Relaxed structures: amorphous Si65B35 oxynitride with 22% N

A learned potential made each cell by melting and quenching, and DFT then relaxed it at 0 K.

A cell of the glass, with its volume free (B14N14O50Si25), relaxed in r2SCAN+rVV10:
103
Lattice="10.8377 0 0 0 10.8377 0 0 0 10.8377" pbc="T T T"
O 5.523 6.674 0.024
O 3.862 8.961 0.048
O 3.496 4.901 0.221
O 1.504 7.705 0.239
O 7.755 9.713 0.187
O 4.442 2.392 0.269
B 10.317 4.886 0.349
O 0.844 5.02 0.264
Si 4.195 10.495 0.326
B 8.788 2.88 0.644
O 2.981 0.466 1.046
Si 2.198 4.659 1.14
O 8.519 1.664 1.231
N 9.756 3.801 1.181
B 6.163 6.737 1.219
O 5.509 10.495 1.244
Si 3.435 1.975 1.5
O 2.242 3.07 1.536
Si 6.851 9.63 1.513
O 6.371 5.526 1.855
N 6.484 7.986 1.914
B 9.824 4.517 2.451
N 2.457 5.694 2.498
Si 8.786 0.932 2.661
O 10.346 0.456 2.812
N 7.664 10.431 2.81
O 0.237 4.873 2.903
O 4.132 1.804 2.969
O 8.741 5.104 2.987
B 1.234 5.757 3.225
Si 7.146 5.107 3.25
B 3.666 6.074 3.283
O 4.317 7.295 3.252
O 2.059 0.352 3.513
Si 5.918 7.683 3.521
O 6.632 3.656 3.731
O 8.643 2.032 3.817
Si 0.547 0.208 4.028
B 7.564 9.894 4.145
Si 3.358 1.072 4.192
O 4.143 5.147 4.188
N 6.789 6.392 4.291
O 1.133 6.624 4.28
N 6.689 8.82 4.6
O 0.282 9.569 4.664
Si 7.654 2.885 4.771
O 9.237 7.828 4.998
O 8.565 10.308 5.022
O 4.095 10.747 5.064
O 2.81 2.225 5.235
O 0.435 1.189 5.341
Si 7.663 7.471 5.264
Si 9.758 9.292 5.474
O 6.797 1.777 5.616
N 8.515 4.069 5.551
Si 3.961 5.193 5.793
Si 1.257 6.212 5.815
O 2.365 5.057 6.035
Si 1.688 1.67 6.295
O 4.371 6.668 6.342
O 4.739 4.019 6.575
Si 9.538 4.501 6.676
N 10.659 5.745 6.659
Si 3.916 10.494 6.705
O 7.764 7.149 6.838
N 1.386 7.485 6.945
O 2.502 0.459 7.061
Si 6.634 1.258 7.143
O 9.894 9.551 7.082
O 5.302 0.338 7.25
O 0.988 2.806 7.253
B 4.585 7.673 7.255
N 3.641 8.851 7.254
O 7.902 0.391 7.645
B 0.288 6.756 7.598
B 2.199 8.46 7.634
B 10.603 2.463 7.831
O 10.437 1.139 8.034
N 9.569 3.455 8.039
Si 9.383 10.767 8.047
N 6.599 2.698 8.12
Si 5.113 3.556 8.082
O 5.668 7.494 8.121
Si 7.121 6.704 8.244
O 7.597 5.12 8.333
O 4.018 2.554 8.733
Si 7.971 3.557 8.749
O 10.733 6.895 8.864
O 5.124 4.892 8.997
N 1.688 8.88 8.954
O 3.403 6.849 9.392
O 7.88 7.286 9.548
O 9.471 10.333 9.579
O 4.403 0.449 9.75
B 4.303 1.809 9.852
Si 0.407 8.075 9.902
Si 4.403 5.793 10.108
Si 2.748 8.156 10.102
O 8.142 3.146 10.29
B 9.012 7.033 10.301
B 8.951 9.44 10.462
O 9.388 5.775 10.694
N 9.731 8.254 10.695

A cell of the glass, with its volume free (B12N14O47Si25), relaxed in r2SCAN+rVV10:
98
Lattice="10.9054 0 0 0 10.9054 0 0 0 10.9054" pbc="T T T"
B 1.51 2.693 0.523
O 0.985 10.253 0.465
Si 2.431 0.045 0.565
Si 6.109 2.518 0.724
B 8.048 0.56 0.881
O 7.571 1.864 0.898
N 2.408 1.736 1.035
N 0.774 3.903 0.996
O 10.008 5.953 1.142
Si 9.695 7.568 1.171
O 8.115 7.857 1.183
O 5.09 1.461 1.366
Si 6.534 7.592 1.422
O 5.911 3.93 1.467
O 2.907 7.829 2.039
O 8.259 10.788 2.02
Si 3.676 1.356 2.129
Si 0.035 4.964 2.103
N 5.598 8.854 2.093
N 3.22 10.592 2.057
O 3.76 5.32 2.192
O 6.326 6.324 2.412
Si 3.879 9.088 2.435
Si 5.351 5.05 2.484
O 10.264 8.138 2.572
Si 2.721 6.405 2.857
N 1.036 6.061 3.005
B 8.213 0.716 3.148
O 9.952 4.195 3.144
O 9.301 1.599 3.151
O 3.776 2.331 3.417
B 5.679 8.884 3.56
Si 0.07 7.334 3.777
N 7.127 0.757 4.041
Si 9.423 2.946 4.024
O 5.525 4.646 4.05
N 4.301 9.002 4.092
O 6.775 8.628 4.331
O 3.23 6.562 4.384
B 7.036 1.946 4.643
O 0.9 8.458 4.586
N 7.854 3.2 4.719
O 9.837 6.739 4.779
Si 4.123 2.303 4.982
O 10.532 2.605 5.153
Si 6.47 4.055 5.195
Si 3.791 7.816 5.235
O 5.744 2.494 5.334
O 3.717 0.866 5.521
B 6.364 8.439 5.612
O 3.405 3.493 5.819
N 5.242 7.546 6.034
B 9.501 6.441 6.067
Si 1.253 8.92 6.099
O 1.663 10.462 6.245
O 8.184 6.461 6.442
O 2.638 8.122 6.377
B 2.224 3.408 6.539
O 6.312 4.771 6.61
Si 2.615 0.742 6.706
Si 10.797 2.112 6.673
O 6.779 9.095 6.741
N 1.619 2.124 6.803
O 1.604 4.549 6.949
O 10.209 0.658 7.042
O 10.451 6.071 6.979
O 10.785 8.905 7.002
N 10.078 3.356 7.627
Si 7.202 5.761 7.561
Si 5.623 8.187 7.551
Si 0.179 4.788 7.7
Si 10.139 10.161 7.848
O 3.516 0.587 8.027
O 8.605 9.948 8.241
O 4.609 9.1 8.405
O 7.671 2.15 8.532
N 6.332 6.918 8.451
O 8.019 4.824 8.587
Si 8.738 3.375 8.724
Si 4.45 10.61 9.004
N 6.089 0.352 9.088
B 6.507 1.757 9.184
O 0.087 10.269 9.231
O 0.327 5.022 9.304
Si 7.489 10.232 9.367
O 1.729 7.345 9.504
B 6.449 7.513 9.762
O 6.876 8.819 9.834
O 5.867 2.658 10.012
O 1.045 2.499 10.108
B 0.694 7.614 10.088
O 9.389 3.369 10.222
Si 0.047 3.795 10.336
O 3.501 10.508 10.322
B 0.175 9.676 10.445
O 8.336 10.87 10.585
N 10.542 8.284 10.717
O 5.996 6.964 10.903

A cell of the glass, with its volume free (B14N14O50Si25), relaxed in r2SCAN+rVV10:
103
Lattice="11.1678 0 0 0 11.1678 0 0 0 11.1678" pbc="T T T"
N 10.572 0.156 0.09
Si 4.475 1.655 0.068
O 6.428 7.008 0.079
O 6.002 1.114 0.232
B 5.891 3.857 0.24
B 1.009 2.687 0.425
N 10.742 2.991 0.415
O 7.992 10.343 0.37
Si 8.024 6.896 0.619
O 3.674 8.142 0.649
O 10.507 9.064 0.559
O 8.464 1.647 0.829
Si 3.126 6.612 0.777
Si 7.273 0.538 0.955
Si 9.513 10.277 0.997
O 8.589 5.522 1.256
O 1.728 6.258 1.267
O 4.016 10.315 1.364
O 5.964 4.261 1.541
N 3.677 1.498 1.562
B 3.96 8.997 1.656
B 11.106 3.363 1.804
N 1.249 2.721 1.868
O 7.948 7.915 1.899
B 3.58 0.192 2.115
O 3.413 4.137 2.234
O 4.452 6.337 2.326
O 6.907 0.144 2.51
Si 2.825 2.665 2.483
Si 4.837 4.73 2.595
O 9.4 10.571 2.586
O 10.498 4.199 2.668
Si 9.173 5.111 2.732
O 4.212 8.588 2.954
B 4.289 7.302 3.362
O 3.025 11.15 3.359
O 8.052 4.242 3.532
Si 8.061 7.531 3.517
Si 8.022 10.607 3.46
O 9.381 6.532 3.551
N 3.258 2.298 4.119
O 6.9 6.496 4.084
N 5.327 4.323 4.162
N 7.892 9.046 4.26
B 3.141 0.886 4.396
Si 6.926 4.893 4.517
O 4.194 6.895 4.636
O 8.065 0.207 4.907
Si 4.198 3.37 5.111
O 3.159 0.395 5.654
Si 8.202 9.941 5.73
O 3.137 4.261 5.949
O 3.23 8.869 5.936
O 7.407 4.59 6.025
O 5.164 2.542 6.084
Si 4.162 7.57 6.124
O 9.759 9.746 6.093
Si 2.736 10.271 6.524
O 5.66 7.864 6.616
O 1.13 10.272 6.665
B 7.983 3.607 6.81
O 7.198 9.869 6.988
N 9.401 3.517 7.117
N 0.962 5.576 7.104
Si 10.769 10.408 7.149
B 5.875 2.193 7.185
Si 2.629 5.177 7.187
O 3.497 6.537 7.169
O 10.374 0.795 7.356
O 7.175 2.619 7.374
Si 10.745 4.578 7.596
Si 6.671 8.493 7.732
O 8.073 7.644 7.815
O 3.528 10.48 7.922
B 0.393 6.606 7.995
O 5.289 1.382 8.115
Si 10.077 2.211 8.079
O 2.564 1.704 8.166
N 0.302 3.193 8.35
N 10.249 6.076 8.322
Si 3.842 0.764 8.547
O 10.611 9.486 8.475
O 1.016 7.696 8.562
N 2.857 4.317 8.692
O 7.827 5.271 8.79
Si 1.855 2.941 8.941
O 5.489 4.94 8.885
Si 8.747 6.602 8.854
B 0.528 8.871 9.073
N 5.965 8.589 9.238
B 6.743 4.759 9.404
O 9.336 1.882 9.483
Si 4.141 4.571 9.768
O 3.838 0.67 10.142
O 1.047 9.557 10.147
B 6.113 7.82 10.255
O 8.792 7.198 10.389
O 1.863 2.582 10.548
O 6.957 4.154 10.615
N 4.671 3.296 10.8
O 3.902 5.836 10.759
Si 9.795 1.703 11.034
B 0.052 10.041 10.966

A cell of the glass, with its volume free (B14N14O50Si25), relaxed in r2SCAN+rVV10:
103
Lattice="11.0739 0 0 0 11.0739 0 0 0 11.0739" pbc="T T T"
O 10.227 1.726 0.017
B 8.807 4.749 0.002
B 10.438 9.38 0.27
B 3.815 3.54 0.442
B 0.22 2.459 0.474
O 8.001 2.047 0.835
N 0.5 8.643 0.783
N 9.186 9.864 0.802
O 3.749 4.691 1.069
Si 5.614 8.457 1.179
N 8.728 4.33 1.313
O 5.135 6.926 1.263
O 0.818 2.218 1.684
B 8.187 3.163 1.722
O 4.445 9.365 1.817
O 6.99 8.696 1.967
B 1.379 8.832 1.955
Si 4.657 5.631 2.057
Si 8.305 9.608 2.229
O 1.968 10.054 2.151
O 5.948 4.807 2.529
O 1.742 7.741 2.724
Si 3.485 10.244 2.742
O 4.062 0.677 2.909
O 7.805 10.996 2.89
N 7.701 2.787 3.149
O 9.955 1.218 3.184
Si 0.162 2.195 3.152
O 9.268 8.731 3.209
O 3.694 6.073 3.29
Si 8.389 1.266 3.637
O 10.711 3.659 3.571
Si 6.424 3.776 3.683
Si 2.31 6.698 3.828
O 9.86 6.204 3.997
O 1.251 1.644 4.225
N 5.07 2.854 4.232
O 1.279 5.524 4.186
Si 4.671 1.24 4.314
O 3.434 9.695 4.268
Si 10.845 4.981 4.438
Si 9.743 7.755 4.384
O 5.924 0.334 4.839
O 0.116 8.345 4.917
N 6.14 4.644 5.241
N 8.391 0.912 5.338
O 2.627 7.32 5.33
B 5.049 3.673 5.42
N 3.619 0.997 5.644
O 8.748 7.909 5.674
Si 3.197 10.42 5.701
Si 1.099 1.225 5.795
Si 7.011 0.21 6.026
B 9.595 0.442 5.979
O 10.544 4.599 5.979
N 1.5 10.581 6.04
O 5.584 7.281 6.078
B 8.59 9.203 6.124
Si 0.278 9.41 6.148
O 10.605 1.315 6.164
O 7.332 9.688 6.212
N 9.768 10.079 6.349
O 4.185 3.54 6.468
Si 6.154 5.801 6.468
O 4.194 9.618 6.676
O 1.771 2.306 6.802
Si 3.388 2.171 6.898
Si 2.347 7.177 6.881
Si 4.914 8.271 7.206
O 0.945 8.282 7.324
O 6.743 0.798 7.496
Si 10.054 4.717 7.512
O 1.528 6.002 7.6
O 8.604 4.133 7.779
O 10.029 6.369 7.842
O 3.618 7.448 7.779
N 6.289 5.495 8.02
O 3.835 1.709 8.337
Si 0.36 6.936 8.295
O 5.88 8.652 8.373
O 0.07 4.032 8.519
Si 7.305 4.424 8.786
O 6.772 2.9 9.044
Si 6.903 1.301 9.058
O 7.794 9.215 9.503
B 6.47 8.892 9.555
O 0.58 7.26 9.827
O 5.655 0.657 9.856
N 8.363 0.764 9.853
Si 4.096 1.173 9.867
B 10.982 4.111 9.887
O 10.377 9.694 9.95
N 3.151 10.896 10.137
O 7.713 5.008 10.239
Si 8.819 10.241 10.201
B 2.909 9.673 10.326
O 10.027 4.939 10.363
O 2.527 8.415 10.48
O 0.743 3.403 10.719
B 1.191 8.086 10.721
O 5.747 8.815 10.698
N 3.871 2.42 10.935
B 8.872 1.589 10.99
